Relaxed crystal structures

La3Ge3Br2 (C2/m), relaxed in r2SCAN+rVV10:
{"group": "C2/m", "cell": {"a": 18.661, "b": 4.337, "c": 10.876, "beta": 98.07}, "sites": [["La", "4i", 0.0312, 0, 0.3307], ["La", "4i", 0.1125, 0, 0.9889], ["La", "4i", 0.1771, 0, 0.6467], ["Ge", "4i", 0.4077, 0, 0.2199], ["Ge", "4i", 0.4323, 0, 0.4551], ["Ge", "4i", 0.4768, 0, 0.8843], ["Br", "4i", 0.2008, 0, 0.3692], ["Br", "4i", 0.2752, 0, 0.8914]]}

Y3Ge3Br2 (C2/m), relaxed in r2SCAN+rVV10:
{"group": "C2/m", "cell": {"a": 17.765, "b": 4.132, "c": 10.414, "beta": 98.89}, "sites": [["Y", "4i", 0.0278, 0, 0.3317], ["Y", "4i", 0.1099, 0, 0.9866], ["Y", "4i", 0.1778, 0, 0.6471], ["Ge", "4i", 0.4028, 0, 0.2178], ["Ge", "4i", 0.4286, 0, 0.4611], ["Ge", "4i", 0.4724, 0, 0.8781], ["Br", "4i", 0.1997, 0, 0.372], ["Br", "4i", 0.2781, 0, 0.8911]]}

Y3Ru2Ge3 (Cmcm), relaxed in r2SCAN+rVV10:
{"group": "Cmcm", "cell": {"a": 4.237, "b": 10.796, "c": 13.905}, "sites": [["Y", "8f", 0, 0.421, 0.1127], ["Y", "4c", 0, 0.145, 0.25], ["Ru", "8f", 0, 0.7137, 0.082], ["Ge", "8f", 0, 0.1174, 0.0405], ["Ge", "4c", 0, 0.8345, 0.25]]}

Ba3Ge3I2 (C2/m), relaxed in r2SCAN+rVV10:
{"group": "C2/m", "cell": {"a": 21.115, "b": 4.724, "c": 11.726, "beta": 97.57}, "sites": [["Ba", "4i", 0.0434, 0, 0.328], ["Ba", "4i", 0.1165, 0, 0.9924], ["Ba", "4i", 0.1731, 0, 0.6471], ["Ge", "4i", 0.4263, 0, 0.2273], ["Ge", "4i", 0.4456, 0, 0.4423], ["Ge", "4i", 0.4824, 0, 0.8934], ["I", "4i", 0.2047, 0, 0.3701], ["I", "4i", 0.2752, 0, 0.8891]]}

K2Ru3Ge3 (P-6m2), relaxed in r2SCAN+rVV10:
{"group": "P-6m2", "cell": {"a": 10.02, "c": 4.35}, "sites": [["Ge", "3j", 0.8338, 0.1662, 0], ["Ge", "3k", 0.1667, 0.8333, 0.5], ["Ru", "3k", 0.9095, 0.0905, 0.5], ["Ru", "3j", 0.0921, 0.9079, 0], ["K", "3k", 0.538, 0.462, 0.5], ["K", "1c", "1/3", "2/3", 0]]}

Cs2Tc3Ge3 (P-6m2), relaxed in r2SCAN+rVV10:
{"group": "P-6m2", "cell": {"a": 10.794, "c": 4.391}, "sites": [["Ge", "3j", 0.8426, 0.1574, 0], ["Ge", "3k", 0.1589, 0.8411, 0.5], ["Tc", "3k", 0.9184, 0.0816, 0.5], ["Tc", "3j", 0.0838, 0.9162, 0], ["Cs", "3k", 0.5361, 0.4639, 0.5], ["Cs", "1c", "1/3", "2/3", 0]]}

La3Ge3I2 (C2/m), relaxed in r2SCAN+rVV10:
{"group": "C2/m", "cell": {"a": 19.468, "b": 4.388, "c": 11.17, "beta": 98.22}, "sites": [["La", "4i", 0.0291, 0, 0.3307], ["La", "4i", 0.1048, 0, 0.9845], ["La", "4i", 0.1694, 0, 0.6493], ["Ge", "4i", 0.4117, 0, 0.2213], ["Ge", "4i", 0.4353, 0, 0.4539], ["Ge", "4i", 0.4774, 0, 0.8846], ["I", "4i", 0.1992, 0, 0.3713], ["I", "4i", 0.2792, 0, 0.8906]]}

Ba3Ge3H2 (C2/m), relaxed in r2SCAN+rVV10:
{"group": "C2/m", "cell": {"a": 21.638, "b": 4.63, "c": 9.167, "beta": 102.65}, "sites": [["Ba", "2a", 0, 0, 0], ["Ba", "2c", 0, 0, 0.5], ["Ba", "4i", 0.186, 0, 0.3281], ["Ba", "4i", 0.187, 0, 0.8578], ["Ge", "4i", 0.617, 0, 0.0591], ["Ge", "4i", 0.5591, 0, 0.2692], ["Ge", "4i", 0.5588, 0, 0.7907], ["H", "4i", 0.256, 0, 0.1339], ["H", "4i", 0.2417, 0, 0.6182]]}

Sr3Ge3H2 (C2/m), relaxed in r2SCAN+rVV10:
{"group": "C2/m", "cell": {"a": 20.598, "b": 4.334, "c": 8.746, "beta": 103.06}, "sites": [["Sr", "2a", 0, 0, 0], ["Sr", "2c", 0, 0, 0.5], ["Sr", "4i", 0.1893, 0, 0.3292], ["Sr", "4i", 0.189, 0, 0.8579], ["Ge", "4i", 0.6207, 0, 0.0613], ["Ge", "4i", 0.5629, 0, 0.2802], ["Ge", "4i", 0.5611, 0, 0.7827], ["H", "4i", 0.2572, 0, 0.1356], ["H", "4i", 0.2393, 0, 0.6167]]}
